Relaxed structures: Hf4CoBi2

Films of Hf4CoBi2 were cut with (100) or (101) faces. Each has the bulk's composition, and bare surfaces. Indices refer to the conventional cell of the ordered crystal (I4/mcm). The in-plane lattice was held at the bulk's, and all atoms relaxed.

Hf4CoBi2 (I4/mcm), relaxed in PBEsol:
{"group": "I4/mcm", "cell": {"a": 10.929, "c": 5.095}, "sites": [["Bi", "8h", 0.1371, 0.3629, 0], ["Co", "4a", 0, 0, 0.25], ["Hf", "16k", 0.0823, 0.1955, 0.5]]}

Hf4CoBi2 (I4/mcm), relaxed in r2SCAN+rVV10:
{"group": "I4/mcm", "cell": {"a": 10.958, "c": 5.136}, "sites": [["Bi", "8h", 0.1383, 0.3617, 0.5], ["Co", "4a", 0, 0, 0.25], ["Hf", "16k", 0.0819, 0.1955, 0]]}

The (100) surface of Hf4CoBi2 (I4/mcm), 10.9 Å film, relaxed in r2SCAN:
28
Lattice="11.0215 0.0022 0 -0.001 5.1531 0 0 0 22.7379" pbc="T T F"
Hf 6.248 0.001 6.605
Hf 4.773 2.578 6.605
Bi 9.184 0.002 6.767
Bi 1.837 2.577 6.767
Hf 3.335 0.001 7.627
Hf 7.686 2.578 7.627
Co 5.51 1.289 8.834
Co 5.51 3.866 8.834
Hf 7.645 0.002 9.491
Hf 3.376 2.577 9.491
Bi 1.5 0 10.063
Bi 9.521 2.578 10.063
Hf 4.567 0.001 10.826
Hf 6.454 2.578 10.826
Hf 10.078 0.002 11.912
Hf 0.943 2.577 11.912
Bi 7.01 0.001 12.675
Bi 4.011 2.577 12.675
Hf 2.135 0 13.247
Hf 8.886 2.578 13.247
Co 0 1.288 13.904
Co -0.001 3.865 13.904
Hf 8.846 0.002 15.111
Hf 2.175 2.577 15.111
Bi 3.673 0.001 15.971
Bi 7.348 2.578 15.971
Hf 0.737 0 16.133
Hf 10.284 2.579 16.133

The (100) surface of Hf4CoBi2 (I4/mcm), 10.9 Å film, relaxed in PBEsol:
28
Lattice="10.9291 0.0023 0 -0.001 5.0947 0 0 0 22.7379" pbc="T T F"
Hf 6.208 0.001 6.637
Hf 4.72 2.548 6.637
Bi 9.147 0.002 6.83
Bi 1.782 2.548 6.83
Hf 3.305 0.001 7.676
Hf 7.623 2.549 7.676
Co 5.464 1.275 8.828
Co 5.464 3.822 8.828
Hf 7.596 0.002 9.533
Hf 3.333 2.548 9.533
Bi 1.456 0 10.049
Bi 9.472 2.549 10.049
Hf 4.517 0.001 10.838
Hf 6.412 2.549 10.838
Hf 9.982 0.002 11.899
Hf 0.947 2.548 11.899
Bi 6.921 0.001 12.689
Bi 4.008 2.548 12.689
Hf 2.131 0 13.204
Hf 8.797 2.549 13.204
Co 0 1.274 13.909
Co -0.001 3.821 13.909
Hf 8.77 0.002 15.062
Hf 2.159 2.548 15.062
Bi 3.682 0.001 15.908
Bi 7.246 2.549 15.908
Hf 0.744 0 16.101
Hf 10.185 2.55 16.101

The (100) surface of Hf4CoBi2 (I4/mcm), 10.9 Å film, relaxed in r2SCAN+rVV10:
28
Lattice="10.9588 0.0022 0 -0.001 5.1345 0 0 0 22.7379" pbc="T T F"
Hf 6.222 0.001 6.622
Hf 4.737 2.568 6.622
Bi 9.164 0.002 6.804
Bi 1.794 2.568 6.804
Hf 3.301 0.001 7.642
Hf 7.657 2.569 7.642
Co 5.479 1.285 8.833
Co 5.479 3.852 8.833
Hf 7.612 0.002 9.508
Hf 3.347 2.568 9.508
Bi 1.479 0 10.064
Bi 9.479 2.569 10.064
Hf 4.536 0.001 10.83
Hf 6.422 2.569 10.83
Hf 10.016 0.002 11.908
Hf 0.943 2.567 11.908
Bi 6.958 0.001 12.674
Bi 4 2.568 12.674
Hf 2.132 0 13.229
Hf 8.826 2.569 13.229
Co 0 1.284 13.905
Co -0.001 3.851 13.905
Hf 8.781 0.002 15.095
Hf 2.178 2.568 15.095
Bi 3.685 0.001 15.934
Bi 7.274 2.569 15.934
Hf 0.742 0 16.116
Hf 10.216 2.569 16.116

The (101) surface of Hf4CoBi2 (I4/mcm), 11.5 Å film, relaxed in r2SCAN:
35
Lattice="8.2083 -0.0018 0 -0.807 8.1685 0 0 0 23.7834" pbc="T T F"
Hf 6.614 6.114 6.599
Bi 3.782 1.84 6.656
Hf 1.222 7.582 7.128
Hf 6.741 2.356 7.335
Co 7.902 0.139 7.44
Bi 0.745 4.55 7.465
Hf 4.612 7.835 8.042
Hf 1.344 1.817 8.72
Bi 4.961 5 8.959
Hf 7.479 6.877 9.451
Co 7.05 1.066 9.634
Hf 4.607 2.07 9.74
Bi 2.123 7.614 10.085
Hf 7.443 3.548 10.24
Hf 4.978 7.509 11.154
Bi 2.109 3.503 11.296
Hf 0.445 0.867 11.699
Co 6.235 1.865 11.891
Hf 5.003 4.173 12.082
Bi 7.463 6.088 12.485
Hf 3.767 1.17 12.627
Hf 7.792 3.232 13.542
Bi 3.344 6.507 13.696
Hf 6.599 0.266 14.041
Co 5.361 2.599 14.148
Hf 2.893 3.596 14.33
Bi 1.272 0.906 14.823
Hf 5.86 5.161 15.061
Hf 4.127 0.837 15.739
Co 4.354 3.355 16.342
Bi 0.43 4.835 16.316
Hf 6.675 2.417 16.446
Hf 3.401 5.607 16.654
Bi 5.644 7.59 17.125
Hf 2.218 2.66 17.182

The (101) surface of Hf4CoBi2 (I4/mcm), 11.5 Å film, relaxed in PBEsol:
35
Lattice="8.1371 0.0003 0 -0.7979 8.0979 0 0 0 23.7834" pbc="T T F"
Bi 3.721 1.894 6.729
Hf 6.56 6.025 6.674
Hf 1.204 7.539 7.165
Hf 6.661 2.413 7.398
Co 7.804 0.167 7.464
Bi 0.801 4.538 7.573
Hf 4.561 7.798 8.072
Hf 1.309 1.801 8.771
Bi 4.869 4.952 8.968
Hf 7.407 6.809 9.461
Co 6.97 1.056 9.649
Hf 4.545 2.055 9.782
Bi 2.099 7.516 10.112
Hf 7.368 3.545 10.267
Hf 4.931 7.423 11.158
Bi 2.082 3.506 11.305
Hf 0.452 0.848 11.698
Co 6.169 1.837 11.891
Hf 4.948 4.149 12.083
Bi 7.433 6.031 12.476
Hf 3.712 1.153 12.623
Hf 7.751 3.198 13.514
Bi 3.285 6.441 13.669
Hf 6.546 0.242 14
Co 5.313 2.557 14.133
Hf 2.859 3.556 14.32
Bi 1.26 0.849 14.814
Hf 5.813 5.094 15.01
Hf 4.122 0.821 15.709
Bi 0.449 4.858 16.208
Co 4.346 3.3 16.317
Hf 6.695 2.383 16.383
Hf 3.396 5.552 16.616
Hf 2.161 2.636 17.107
Bi 5.669 7.504 17.053

The (101) surface of Hf4CoBi2 (I4/mcm), 11.5 Å film, relaxed in r2SCAN+rVV10:
35
Lattice="8.1632 -0.0033 0 -0.804 8.1235 0 0 0 23.7834" pbc="T T F"
Hf 6.573 6.051 6.616
Bi 3.757 1.853 6.678
Hf 1.221 7.538 7.132
Hf 6.706 2.361 7.347
Co 7.855 0.133 7.444
Bi 0.77 4.532 7.504
Hf 4.58 7.791 8.049
Hf 1.338 1.803 8.738
Bi 4.92 4.967 8.966
Hf 7.437 6.831 9.456
Co 7.01 1.057 9.636
Hf 4.574 2.058 9.752
Bi 2.11 7.557 10.093
Hf 7.402 3.538 10.247
Hf 4.947 7.455 11.155
Bi 2.096 3.497 11.299
Hf 0.451 0.859 11.701
Co 6.198 1.85 11.891
Hf 4.971 4.158 12.081
Bi 7.435 6.054 12.483
Hf 3.735 1.159 12.626
Hf 7.759 3.215 13.534
Bi 3.311 6.469 13.688
Hf 6.564 0.255 14.03
Co 5.328 2.582 14.144
Hf 2.87 3.575 14.325
Bi 1.261 0.887 14.815
Hf 5.824 5.133 15.044
Hf 4.105 0.827 15.731
Co 4.327 3.332 16.337
Bi 0.431 4.838 16.278
Hf 6.656 2.406 16.434
Hf 3.379 5.583 16.649
Bi 5.635 7.545 17.104
Hf 2.179 2.639 17.166
